Relaxed structures: FrInS2

In FrInS2, a fraction x of the Fr atoms was replaced by Cs. Every composition used one cell of 8 atoms with 2 of these sites, and the atoms and the lattice relaxed.

FrInS2 (C2/c), relaxed in r2SCAN+D3(BJ):
{"group": "C2/c", "cell": {"a": 7.875, "b": 12.227, "c": 6.411, "beta": 114.9}, "sites": [["Fr", "4e", 0, 0.1426, 0.25], ["In", "4e", 0, 0.4916, 0.75], ["S", "8f", 0.1918, 0.3938, 0.1101]]}

FrCsIn2S4 (C2), relaxed in PBEsol (doubtful: two programs disagree under PBEsol):
{"group": "C2", "cell": {"a": 8.349, "b": 11.663, "c": 6.471, "beta": 118.55}, "sites": [["Cs", "2a", 0, 0.1376, 0], ["Fr", "2b", 0, 0.8627, 0.5], ["In", "2a", 0, 0.5108, 0], ["In", "2b", 0, 0.4891, 0.5], ["S", "4c", 0.1884, 0.3916, 0.8791], ["S", "4c", 0.1884, 0.6083, 0.3792]]}

FrCsIn2S4 (C2), relaxed in r2SCAN+D3(BJ):
{"group": "C2", "cell": {"a": 7.909, "b": 12.05, "c": 6.411, "beta": 115.6}, "sites": [["Cs", "2a", 0, 0.1411, 0], ["Fr", "2b", 0, 0.8587, 0.5], ["In", "2a", 0, 0.5095, 0], ["In", "2b", 0, 0.4907, 0.5], ["S", "4c", 0.1926, 0.3927, 0.8646], ["S", "4c", 0.1928, 0.6073, 0.3646]]}
